Relaxed crystal structures

ThZn4 (I4/mmm), relaxed in r2SCAN:
{"group": "I4/mmm", "cell": {"a": 4.26, "c": 10.185}, "sites": [["Th", "2a", 0, 0, 0], ["Zn", "4d", 0, 0.5, 0.25], ["Zn", "4e", 0, 0, 0.3811]]}

ThIr2Zn3 (P6/mmm), relaxed in r2SCAN:
{"group": "P6/mmm", "cell": {"a": 5.333, "c": 4.21}, "sites": [["Th", "1a", 0, 0, 0], ["Ir", "2c", "1/3", "2/3", 0], ["Zn", "3g", 0.5, 0, 0.5]]}

ThIr2Zn2 (I4/mmm), relaxed in r2SCAN:
{"group": "I4/mmm", "cell": {"a": 3.886, "c": 12.144}, "sites": [["Th", "2a", 0, 0, 0], ["Zn", "4d", 0, 0.5, 0.25], ["Ir", "4e", 0, 0, 0.3902]]}

ThRu2Zn2 (I4/mmm), relaxed in r2SCAN:
{"group": "I4/mmm", "cell": {"a": 4.19, "c": 10.429}, "sites": [["Th", "2a", 0, 0, 0], ["Zn", "4d", 0, 0.5, 0.25], ["Ru", "4e", 0, 0, 0.3888]]}

ThNi3Zn2 (Cmmm), relaxed in r2SCAN:
{"group": "Cmmm", "cell": {"a": 5.034, "b": 8.646, "c": 4.123}, "sites": [["Th", "2a", 0, 0, 0], ["Ni", "4i", 0, 0.3359, 0], ["Ni", "2c", 0.5, 0, 0.5], ["Zn", "4f", 0.25, 0.25, 0.5]]}

ThNi3Zn2 (P6/mmm), relaxed in r2SCAN:
{"group": "P6/mmm", "cell": {"a": 5.204, "c": 3.826}, "sites": [["Th", "1a", 0, 0, 0], ["Zn", "2c", "1/3", "2/3", 0], ["Ni", "3g", 0.5, 0, 0.5]]}

Th2Zn (I4/mcm), relaxed in LDA:
{"group": "I4/mcm", "cell": {"a": 7.434, "c": 5.435}, "sites": [["Zn", "4a", 0, 0, 0.25], ["Th", "8h", 0.1585, 0.6585, 0]]}
